Relaxed surfaces of TaW7 (Im-3m)

Miller indices refer to the conventional cell with roughly a = 6.4 Å. A slab's termination, or an adsorbate's site, needn't be the most stable one. Unless it was free, the lattice is the bulk crystal's, which may come from another functional.

A (211) slab (4 Ta and 28 W atoms), relaxed in r2SCAN with the first 16 atoms held:
32
Lattice="5.5092 0 0 0 8.9964 0 0 0 23.9897" pbc="T T F"
W 2.632 2.316 6.376
W 5.403 2.261 6.39
W 2.632 6.68 6.376
W 5.403 6.735 6.39
W 0.901 0 7.493
Ta 3.649 0 7.455
W 0.867 4.498 7.479
W 3.633 4.498 7.515
W 1.836 2.249 8.797
W 4.591 2.249 8.797
W 1.836 6.747 8.797
W 4.591 6.747 8.797
W 0 0 10.096
W 2.755 0 10.096
Ta 0 4.498 10.096
W 2.755 4.498 10.096
W 0.897 2.251 11.427
W 3.653 2.25 11.43
W 0.897 6.745 11.427
W 3.653 6.746 11.43
Ta 1.805 0 12.706
W 4.562 0 12.707
W 1.812 4.498 12.716
W 4.555 4.498 12.711
W 0.004 2.247 14.016
W 2.763 2.235 14.019
W 0.004 6.749 14.016
W 2.763 6.761 14.019
W 3.76 0 15.123
W 0.999 4.498 15.114
W 0.948 0 15.164
Ta 3.754 4.498 15.214

A (211) slab with Cl added as an adsorbate (1 Cl, 8 Ta and 56 W atoms), relaxed in r2SCAN with the first 32 atoms held:
65
Lattice="5.5092 8.9964 0 -5.5092 8.9964 0 0 0 23.9897" pbc="T T F"
W -0.106 2.261 6.39
W -2.877 6.68 6.376
W -0.106 6.735 6.39
W 2.632 6.68 6.376
W -2.877 11.313 6.376
W -0.106 11.257 6.39
W 2.632 11.313 6.376
W -0.106 15.732 6.39
W -1.876 4.498 7.515
W 0.867 4.498 7.479
W -4.608 8.996 7.493
Ta -1.86 8.996 7.455
W 0.901 8.996 7.493
Ta 3.649 8.996 7.455
W -1.876 13.495 7.515
W 0.867 13.495 7.479
W -0.918 2.249 8.797
W -3.673 6.747 8.797
W -0.918 6.747 8.797
W 1.836 6.747 8.797
W -3.673 11.246 8.797
W -0.918 11.246 8.797
W 1.836 11.246 8.797
W -0.918 15.744 8.797
W 0 0 10.096
W -2.755 4.498 10.096
Ta 0 4.498 10.096
W 2.755 4.498 10.096
W -2.755 8.996 10.096
W 0 8.996 10.096
W 2.755 8.996 10.096
Ta 0 13.495 10.096
W 0.896 2.256 11.427
W -1.856 6.745 11.427
W 0.896 6.741 11.427
W 3.655 6.744 11.427
W -1.854 11.249 11.427
W 0.9 11.245 11.423
W 3.653 11.248 11.427
W 0.9 15.744 11.423
W -0.96 4.498 12.717
W 1.818 4.498 12.722
Ta -3.706 8.997 12.7
W -0.948 8.998 12.7
Ta 1.803 8.996 12.7
W 4.561 8.994 12.7
W -0.944 13.495 12.688
W 1.81 13.495 12.71
W 0.002 2.258 14.015
W 0.002 6.738 14.015
W -2.747 6.759 14.017
W 2.76 6.753 14.004
W -2.749 11.24 14.004
W 2.762 11.233 14.017
W -0.007 11.257 14.006
W -0.007 15.732 14.006
W -1.748 9 15.11
W 3.761 8.992 15.11
W 0.966 13.495 15.097
Ta -1.754 4.498 15.229
W 0.963 4.498 15.16
W -4.553 8.996 15.154
W 0.956 8.996 15.154
Ta -1.764 13.495 15.293
Cl 2.277 4.498 17.283

A (211) slab with Cl added as an adsorbate (1 Cl, 8 Ta and 56 W atoms), relaxed in r2SCAN with the first 32 atoms held:
65
Lattice="5.5092 8.9964 0 -5.5092 8.9964 0 0 0 23.9897" pbc="T T F"
Ta -1.725 4.498 6.299
W -4.534 8.996 6.345
W 0.975 8.996 6.345
Ta -1.725 13.495 6.299
W 1.027 4.498 6.399
W -1.724 8.996 6.385
W 3.786 8.996 6.385
W 1.027 13.495 6.399
W 0.031 2.246 7.497
W -2.719 6.759 7.496
W 0.031 6.751 7.497
W 2.79 6.759 7.496
W -2.719 11.234 7.496
W 0.031 11.242 7.497
W 2.79 11.234 7.496
W 0.031 15.747 7.497
W -0.918 4.498 8.797
W 1.836 4.498 8.797
Ta -3.673 8.996 8.797
W -0.918 8.996 8.797
Ta 1.836 8.996 8.797
W 4.591 8.996 8.797
W -0.918 13.495 8.797
W 1.836 13.495 8.797
W 0.918 2.249 10.096
W -1.836 6.747 10.096
W 0.918 6.747 10.096
W 3.673 6.747 10.096
W -1.836 11.246 10.096
W 0.918 11.246 10.096
W 3.673 11.246 10.096
W 0.918 15.744 10.096
W -2.744 4.5 11.425
Ta 0.016 4.504 11.415
W -5.492 9 11.427
W -2.733 8.995 11.424
W 0.021 8.989 11.431
W 2.779 8.995 11.427
W -2.742 13.496 11.428
Ta 0.011 13.491 11.408
W -0.884 2.238 12.707
W -3.657 6.746 12.676
W 1.872 6.747 12.717
W -0.89 6.757 12.726
W -3.638 11.246 12.704
W -0.883 11.231 12.707
W 1.872 11.246 12.704
W -0.881 15.755 12.706
W -1.852 4.511 13.981
W 0.892 4.505 14.037
W -4.567 8.985 14.013
Ta -1.834 8.986 14.048
W 0.932 8.986 14.029
W -1.841 13.5 13.995
W 0.906 13.508 14.016
Ta 3.682 8.993 14.065
W -0.084 2.26 15.113
W 2.663 6.68 15.141
W -2.847 11.311 15.12
W -0.083 11.261 15.109
W 2.662 11.32 15.119
W -0.03 15.733 15.111
W -2.854 6.674 15.214
W -0.023 6.735 15.173
Cl -1.437 6.701 17.21

A (211) slab with Cl added as an adsorbate (1 Cl, 8 Ta and 56 W atoms), relaxed in r2SCAN with the first 32 atoms held:
65
Lattice="5.5092 8.9964 0 -5.5092 8.9964 0 0 0 23.9897" pbc="T T F"
W -0.106 2.261 6.39
W -2.877 6.68 6.376
W -0.106 6.735 6.39
W 2.632 6.68 6.376
W -2.877 11.313 6.376
W -0.106 11.257 6.39
W 2.632 11.313 6.376
W -0.106 15.732 6.39
W -1.876 4.498 7.515
W 0.867 4.498 7.479
W -4.608 8.996 7.493
Ta -1.86 8.996 7.455
W 0.901 8.996 7.493
Ta 3.649 8.996 7.455
W -1.876 13.495 7.515
W 0.867 13.495 7.479
W -0.918 2.249 8.797
W -3.673 6.747 8.797
W -0.918 6.747 8.797
W 1.836 6.747 8.797
W -3.673 11.246 8.797
W -0.918 11.246 8.797
W 1.836 11.246 8.797
W -0.918 15.744 8.797
W 0 0 10.096
W -2.755 4.498 10.096
Ta 0 4.498 10.096
W 2.755 4.498 10.096
W -2.755 8.996 10.096
W 0 8.996 10.096
W 2.755 8.996 10.096
Ta 0 13.495 10.096
W 0.898 2.25 11.425
W -1.851 6.743 11.425
W 0.896 6.746 11.426
W 3.655 6.752 11.43
W -1.851 11.25 11.425
W 0.896 11.247 11.426
W 3.655 11.241 11.43
W 0.898 15.743 11.425
W -0.953 4.495 12.706
W 1.811 4.497 12.707
Ta -3.685 8.996 12.674
W -0.947 8.996 12.7
Ta 1.802 8.996 12.707
W 4.571 8.996 12.722
W -0.953 13.498 12.706
W 1.811 13.496 12.707
W 0.009 2.232 14.009
W -2.757 6.773 14.005
W 0.001 6.756 14.014
W 2.762 6.769 14.02
W -2.757 11.22 14.005
W 0.001 11.237 14.014
W 2.762 11.224 14.02
W 0.009 15.76 14.009
W 0.998 4.495 15.093
W -1.801 8.996 15.114
W 0.998 13.498 15.093
Ta -1.746 4.501 15.206
W -4.53 8.996 15.245
W 0.96 8.996 15.171
W 3.691 8.996 15.173
Ta -1.746 13.492 15.206
Cl 5.078 8.996 17.235
